Relaxed structures: Fm-3m NaBr(100) on P-62m SrP(10-10)

6 cells of NaBr(100) on 2 of SrP(10-10), with [011] along [1-210]; the film is strained by −3.3% and −3.5% in the plane and +1.4% along its normal. The learned potential PET-MAD placed the film on the substrate, for up to three pairs of terminations. DFT then relaxed up to 6 Å on each side of the interface, with the rest of the substrate held and the rest of the film rigid, and the same atoms of each slab alone.

The interface (42 Br, 42 Na, 48 P and 48 Sr atoms), relaxed in r2SCAN+rVV10:
180
Lattice="0 8.0547 0 -12.0537 0 0 0 0 60.48" pbc="T T F"
Sr -9.039 5.834 6.799
Sr -3.013 5.834 6.799
P -10.937 8.027 6.991
P -7.145 8.034 6.99
P -4.91 8.027 6.991
P -1.118 8.034 6.99
Sr -6.026 2.644 7.087
Sr 0.001 2.644 7.087
P -10.174 4.026 9.115
P -7.906 4.023 9.114
P -4.148 4.026 9.115
P -1.88 4.023 9.114
Sr -9.04 1.116 9.192
Sr -3.014 1.116 9.192
Sr -6.029 6.464 9.27
Sr -0.002 6.464 9.27
Sr -6.027 2.801 11.333
Sr 0 2.801 11.333
P -10.9 0 11.534
P -7.181 0 11.534
P -4.873 0 11.534
P -1.154 0 11.534
Sr -9.04 5.479 11.724
Sr -3.013 5.479 11.724
Sr -9.04 1.452 13.669
Sr -3.013 1.452 13.669
P -10.9 4.027 13.859
P -7.181 4.027 13.859
P -4.873 4.027 13.859
P -1.154 4.027 13.859
Sr -6.027 6.828 14.06
Sr 0 6.828 14.06
P -10.162 0 16.184
P -7.919 0 16.184
P -4.135 0 16.184
P -1.892 0 16.184
Sr -6.027 2.453 16.184
Sr 0 2.453 16.184
Sr -9.04 5.151 16.184
Sr -3.013 5.151 16.184
Sr -6.027 6.828 18.309
Sr 0 6.828 18.309
P -10.9 4.027 18.51
P -7.181 4.027 18.51
P -4.873 4.027 18.51
P -1.154 4.027 18.51
Sr -9.04 1.452 18.699
Sr -3.013 1.452 18.699
Sr -9.04 5.479 20.645
Sr -3.013 5.479 20.645
P -10.9 0 20.835
P -7.181 0 20.835
P -4.873 0 20.835
P -1.154 0 20.835
Sr -6.027 2.801 21.035
Sr 0 2.801 21.035
Sr -9.04 1.123 23.16
Sr -3.013 1.123 23.16
P -10.162 4.027 23.16
P -7.919 4.027 23.16
P -4.135 4.027 23.16
P -1.892 4.027 23.16
Sr -6.027 6.481 23.16
Sr 0 6.481 23.16
Sr -6.027 2.801 25.285
Sr 0 2.801 25.285
P -10.9 0 25.485
P -7.181 0 25.485
P -4.873 0 25.485
P -1.154 0 25.485
Sr -9.04 5.479 25.675
Sr -3.013 5.479 25.675
Sr -9.04 1.452 27.621
Sr -3.013 1.452 27.621
P -10.9 4.027 27.81
P -7.181 4.027 27.81
P -4.873 4.027 27.81
P -1.154 4.027 27.81
Sr -12.052 6.819 28.041
Sr -6.027 6.819 28.042
Sr -12.033 2.419 30.065
Sr -6.044 2.419 30.064
Sr -9.038 5.182 30.11
Sr -3.012 5.122 30.17
P -4.136 8.038 30.188
P -1.888 8.037 30.186
P -10.168 0.008 30.262
P -7.909 0.008 30.262
P -10.856 4.059 32.243
P -7.216 4.059 32.243
Sr -5.947 6.687 32.326
Sr -0.076 6.685 32.323
P -4.96 3.929 32.36
P -1.058 3.924 32.364
Sr -3.01 1.713 32.547
Sr -9.037 1.744 32.584
Br -2.991 7.073 34.231
Na -9.028 4.557 34.492
Na -5.202 4.092 35.086
Na -0.783 4.096 35.087
Br -11.15 6.382 35.52
Br -6.89 6.368 35.532
Br -10.873 2.095 35.569
Br -7.152 2.075 35.551
Br -2.994 2.415 35.83
Na -4.944 0.357 35.908
Na -1.032 0.375 35.901
Na -9.016 0.076 36.098
Na -10.997 2.298 38.597
Na -7.024 2.297 38.585
Br -4.994 4.29 38.599
Br -0.974 4.29 38.595
Br -4.974 0.227 38.723
Br -0.994 0.228 38.719
Br -9.011 4.29 38.665
Na -11.022 6.244 38.687
Na -7 6.244 38.689
Br -9.011 0.225 38.833
Na -2.984 2.307 38.757
Na -2.983 6.234 38.855
Na -9.011 0.242 41.697
Na -4.993 0.242 41.697
Na -0.975 0.242 41.697
Br -11.02 2.256 41.697
Br -7.002 2.256 41.697
Br -2.984 2.256 41.697
Na -9.011 4.27 41.697
Na -4.993 4.27 41.697
Na -0.975 4.27 41.697
Br -11.02 6.283 41.697
Br -7.002 6.283 41.697
Br -2.984 6.283 41.697
Br -9.011 0.242 44.684
Br -4.993 0.242 44.684
Br -0.975 0.242 44.684
Na -11.02 2.256 44.684
Na -7.002 2.256 44.684
Na -2.984 2.256 44.684
Br -9.011 4.27 44.684
Br -4.993 4.27 44.684
Br -0.975 4.27 44.684
Na -11.02 6.283 44.684
Na -7.002 6.283 44.684
Na -2.984 6.283 44.684
Na -9.011 0.242 47.671
Na -4.993 0.242 47.671
Na -0.975 0.242 47.671
Br -11.02 2.256 47.671
Br -7.002 2.256 47.671
Br -2.984 2.256 47.671
Na -9.011 4.27 47.671
Na -4.993 4.27 47.671
Na -0.975 4.27 47.671
Br -11.02 6.283 47.671
Br -7.002 6.283 47.671
Br -2.984 6.283 47.671
Br -9.007 0.241 50.637
Br -4.989 0.241 50.637
Br -0.971 0.241 50.637
Br -9.007 4.268 50.637
Br -4.989 4.268 50.637
Br -0.971 4.268 50.637
Na -11.013 2.257 50.679
Na -6.995 2.257 50.679
Na -2.978 2.257 50.679
Na -11.013 6.284 50.679
Na -6.995 6.284 50.679
Na -2.978 6.284 50.679
Na -9.007 0.24 53.567
Na -4.989 0.24 53.567
Na -0.971 0.24 53.567
Na -9.007 4.267 53.567
Na -4.989 4.267 53.567
Na -0.971 4.267 53.567
Br -11.016 2.252 53.721
Br -6.998 2.252 53.721
Br -2.981 2.252 53.721
Br -11.016 6.279 53.721
Br -6.998 6.279 53.721
Br -2.981 6.279 53.721

The strained slab of Fm-3m NaBr(100) alone (42 Br and 42 Na atoms), relaxed in r2SCAN+rVV10:
84
Lattice="0 8.0547 0 -12.0537 0 0 0 0 32" pbc="T T F"
Br -11.005 2.242 6.969
Br -6.989 2.243 6.967
Br -2.969 2.244 6.967
Br -11.004 6.269 6.967
Br -6.987 6.27 6.967
Br -2.969 6.271 6.968
Na -8.996 0.229 7.125
Na -4.978 0.23 7.129
Na -0.959 0.229 7.124
Na -8.997 4.26 7.123
Na -4.978 4.257 7.123
Na -0.958 4.258 7.126
Br -9 0.23 10.045
Br -4.982 0.231 10.047
Br -0.964 0.23 10.043
Na -11.009 2.245 9.992
Na -6.992 2.244 9.991
Na -2.974 2.243 9.993
Br -9.001 4.257 10.044
Br -4.984 4.257 10.043
Br -0.966 4.257 10.045
Na -11.01 6.271 9.999
Na -6.99 6.272 9.997
Na -2.974 6.272 9.995
Na -9.002 0.233 13.009
Na -4.984 0.233 13.009
Na -0.966 0.233 13.009
Br -11.011 2.247 13.009
Br -6.993 2.247 13.009
Br -2.975 2.247 13.009
Na -9.002 4.26 13.009
Na -4.984 4.26 13.009
Na -0.966 4.26 13.009
Br -11.011 6.274 13.009
Br -6.993 6.274 13.009
Br -2.975 6.274 13.009
Br -9.002 0.233 15.996
Br -4.984 0.233 15.996
Br -0.966 0.233 15.996
Na -11.011 2.247 15.996
Na -6.993 2.247 15.996
Na -2.975 2.247 15.996
Br -9.002 4.26 15.996
Br -4.984 4.26 15.996
Br -0.966 4.26 15.996
Na -11.011 6.274 15.996
Na -6.993 6.274 15.996
Na -2.975 6.274 15.996
Na -9.002 0.233 18.983
Na -4.984 0.233 18.983
Na -0.966 0.233 18.983
Br -11.011 2.247 18.983
Br -6.993 2.247 18.983
Br -2.975 2.247 18.983
Na -9.002 4.26 18.983
Na -4.984 4.26 18.983
Na -0.966 4.26 18.983
Br -11.011 6.274 18.983
Br -6.993 6.274 18.983
Br -2.975 6.274 18.983
Br -8.998 0.231 21.949
Br -4.98 0.231 21.949
Br -0.962 0.231 21.949
Br -8.998 4.259 21.949
Br -4.98 4.259 21.949
Br -0.962 4.259 21.949
Na -11.004 2.248 21.991
Na -6.986 2.248 21.991
Na -2.968 2.248 21.991
Na -11.004 6.275 21.991
Na -6.986 6.275 21.991
Na -2.968 6.275 21.991
Na -8.998 0.23 24.88
Na -4.98 0.23 24.88
Na -0.962 0.23 24.88
Na -8.998 4.258 24.88
Na -4.98 4.258 24.88
Na -0.962 4.258 24.88
Br -11.007 2.243 25.033
Br -6.989 2.243 25.033
Br -2.971 2.243 25.033
Br -11.007 6.27 25.033
Br -6.989 6.27 25.033
Br -2.971 6.27 25.033
